Relaxed surfaces of Cu2MgIn2S5 (C2221)

Miller indices refer to the conventional cell with roughly a = 28.1 Å, b = 5.6 Å, c = 5.6 Å. A slab's termination, or an adsorbate's site, needn't be the most stable one. Unless it was free, the lattice is the bulk crystal's, which may come from another functional.

A (011) slab (24 Cu, 24 In, 12 Mg and 60 S atoms), relaxed in r2SCAN:
120
Lattice="7.857 0 0 0 27.8583 0 0 0 24.3844" pbc="T T F"
S 5.832 8.402 7.067
S 1.725 13.855 7.07
S 2.131 19.41 7.085
S 5.825 19.359 7.096
S 6.164 25.264 7.08
S 2.155 2.859 7.173
S 1.891 8.378 7.206
S 5.926 13.798 7.173
S 1.934 25.149 7.206
S 5.792 2.796 7.296
Mg 3.927 7.247 7.69
Mg 7.723 7.22 7.693
In 0.065 18.344 7.685
In 3.75 12.837 7.777
Cu 7.824 12.776 7.84
Cu 3.965 18.344 7.771
Cu 0.036 24.111 7.816
In 4.14 24.238 7.764
Cu 3.898 1.741 7.926
In 0.125 1.853 7.872
Cu 2.007 15.008 9.012
Mg 5.895 20.828 9.035
Mg 2.051 20.873 9.02
Cu 5.833 9.462 9.074
S 3.814 16.531 9.103
S 0.033 22.264 9.109
Cu 5.867 26.328 9.071
Cu 1.882 3.96 9.155
S 7.627 11.018 9.213
In 5.945 15.233 9.183
S 4.031 27.8 9.247
S 0.035 5.446 9.337
In 1.887 9.733 9.264
S 0.203 16.517 9.313
S 3.99 22.316 9.283
In 1.891 26.502 9.28
In 5.757 4.158 9.357
S 3.695 5.504 9.353
S 4.026 10.991 9.382
S 7.668 27.836 9.431
S 2.044 13.816 11.041
S 1.905 19.437 11.047
S 5.835 8.312 11.131
Cu 0.038 18.042 11.055
In 3.935 18.003 11.114
S 5.999 19.394 11.056
S 5.81 25.052 11.05
S 1.826 2.733 11.166
Cu 3.927 12.449 11.182
In 7.804 12.464 11.237
In 0.006 23.638 11.196
Cu 3.935 23.684 11.179
In 3.893 1.336 11.321
Cu 7.793 1.382 11.277
Mg 7.801 6.871 11.339
S 5.756 13.881 11.288
S 2.061 25.045 11.308
S 5.935 2.767 11.426
Mg 3.846 6.914 11.354
S 1.883 8.355 11.357
S 7.762 16.696 12.959
Mg 1.994 20.843 13.03
Mg 5.897 20.801 13.045
S 3.958 22.284 13.027
S 3.779 11.116 13.076
In 1.947 15.265 13.063
Cu 5.905 15.311 13.107
In 5.894 26.393 13.148
S 0.084 27.81 13.097
In 5.834 9.709 13.188
Cu 1.906 9.755 13.205
S 4.014 16.662 13.218
Cu 1.914 26.378 13.202
In 1.905 4.074 13.27
Cu 5.802 4.113 13.329
S 3.936 5.508 13.337
S 7.699 5.465 13.328
S 0.031 11.123 13.334
S 0.005 22.241 13.254
S 3.796 27.745 13.343
S 6.03 13.906 14.953
In 0.084 18.088 15.028
S 2.145 19.433 15.031
S 5.806 19.375 15.047
S 1.814 24.92 15.003
S 5.637 2.588 15.071
S 1.851 8.387 15.102
In 3.949 12.573 15.104
S 1.809 13.871 15.137
In 3.954 23.662 15.121
In 7.753 1.304 15.202
Cu 3.959 17.889 15.23
S 6.07 24.947 15.171
S 2.026 2.602 15.282
Mg 7.803 6.899 15.349
S 5.808 8.335 15.275
Cu 7.83 12.398 15.314
Cu 0.007 23.391 15.31
Cu 3.833 1.079 15.372
Mg 3.789 6.944 15.365
Cu 1.943 15.67 16.458
In 5.715 15.782 16.512
Cu 5.874 26.705 16.544
Cu 1.875 4.415 16.613
Cu 5.805 10.182 16.568
In 1.7 10.309 16.621
In 2.09 26.766 16.607
In 5.775 4.415 16.699
Mg 5.975 21.149 16.692
Mg 1.913 21.176 16.694
S 0.049 16.725 17.089
S 3.906 11.22 17.178
S 3.686 16.789 17.212
S 3.949 22.307 17.179
S 7.771 27.727 17.211
S 0.015 5.43 17.288
S 3.709 5.481 17.3
S 7.534 11.335 17.304
S 0.009 22.331 17.317
S 4.116 27.784 17.314

A (401) slab (12 Cu, 12 In, 6 Mg and 30 S atoms), relaxed in r2SCAN with the first 22 atoms held:
60
Lattice="5.564 0 0 -2.782 17.8079 0 0 0 27.2518" pbc="T T F"
S 1.394 0.531 11.403
Cu 0 2.375 11.509
S 1.236 4.32 11.733
Cu 0 6.266 11.957
S 1.394 8.11 12.062
In 0 10.142 12.415
S 1.457 12.134 12.682
Mg 0 14.087 12.819
S 1.325 16.121 13.052
Cu 2.782 0.213 13.231
S 4.17 2.066 13.331
In 2.782 4.106 13.677
S 4.328 6.049 13.903
In 2.782 7.991 14.128
S -1.394 10.031 14.474
Cu 2.782 11.884 14.574
S -1.457 13.784 14.753
Mg 2.782 15.819 14.986
S -1.325 17.771 15.123
In 0 1.956 15.39
S 1.394 3.987 15.743
Cu 0 5.832 15.848
S 1.425 0.949 7.135
S 1.375 4.678 7.765
Cu 2.758 17.441 7.957
Cu 0.407 2.676 8.111
S 1.55 8.707 8.097
S 1.501 12.592 8.497
In 0.374 6.713 8.645
Mg 0.283 10.624 8.779
S 1.277 16.333 9.036
In 2.651 0.62 9.224
Cu 0.335 14.209 9.379
S 4.302 2.506 9.593
In 2.81 4.44 9.782
Cu 2.631 8.467 10.113
S 4.059 6.588 10.189
S -1.473 10.295 10.411
Mg 2.727 12.371 10.53
S -1.353 14.31 10.809
In 2.772 16.33 11.054
S 1.27 7.768 16.082
Cu -0.063 9.643 16.338
S 1.282 11.563 16.339
In 0.029 13.716 16.757
S 1.491 15.652 17.025
Mg -0.061 17.554 17.267
S 4.086 1.8 17.387
S 4.087 5.488 17.62
Cu 2.637 3.634 17.7
In 3.138 11.476 17.895
In 2.807 7.612 18.093
S -1.163 9.481 18.344
Cu -2.305 15.468 18.415
S -1.372 13.467 18.793
Mg 0.258 1.421 19.024
In 0.411 5.349 19.18
S -1.32 17.244 19.258
S 1.542 3.318 19.696
S 1.352 7.376 20.018

A (111) slab (12 Cu, 12 In, 6 Mg and 30 S atoms), relaxed in r2SCAN with the first 20 atoms held:
60
Lattice="7.857 0 0 1.9701 14.067 0 0 0 25.5388" pbc="T T F"
In 3.905 0.268 11.06
Cu 7.834 0.271 11.061
S 1.834 1.651 11.142
S 5.977 1.619 11.363
Mg 3.905 5.802 11.84
Mg 7.834 5.797 11.84
S 5.872 7.242 11.951
S 1.939 7.216 12.132
Cu 3.905 11.327 12.62
In 7.834 11.33 12.62
S 2.051 12.711 12.704
S 5.76 12.68 12.921
In 1.935 2.716 13.389
Cu 5.864 2.734 13.391
S 3.991 4.095 13.581
S 7.736 4.095 13.586
Cu 1.935 8.316 14.179
In 5.864 8.334 14.181
S 3.788 9.704 14.266
S 7.939 9.674 14.479
S 2.157 2.348 7.212
S 5.847 2.248 7.315
Cu 3.922 1.157 7.788
In 8.017 1.198 7.803
S 5.857 7.979 7.975
S 1.937 7.898 8.058
Mg 3.966 6.69 8.346
Mg 7.755 6.697 8.363
In 4.017 11.613 8.475
S 6.019 13.248 8.799
S 1.97 13.164 9.05
Cu 1.912 3.159 9.337
Cu 7.884 12.156 9.32
In 5.811 3.333 9.538
S 3.745 4.676 9.674
S 7.925 4.652 9.664
Cu 5.793 8.715 10.146
In 1.98 8.923 10.313
S 7.698 10.203 10.395
S 4.07 10.213 10.617
S 5.76 1.012 14.94
In 1.953 13.692 15.016
Cu 5.869 13.655 15.021
S 2.068 1 15.184
Mg 3.843 5.206 15.816
Mg 7.85 5.179 15.82
S 1.905 6.66 15.798
S 5.853 6.585 15.957
In 4.064 10.927 16.54
Cu 7.814 10.747 16.644
S 6.081 12.231 16.703
Cu 1.93 2.587 16.766
S 1.866 12.077 16.824
In 5.835 2.531 16.86
Cu 5.852 8.195 17.526
S 3.774 3.531 17.573
S 7.924 3.486 17.567
In 1.793 8.349 17.591
S 3.978 9.135 18.296
S 7.594 9.238 18.358
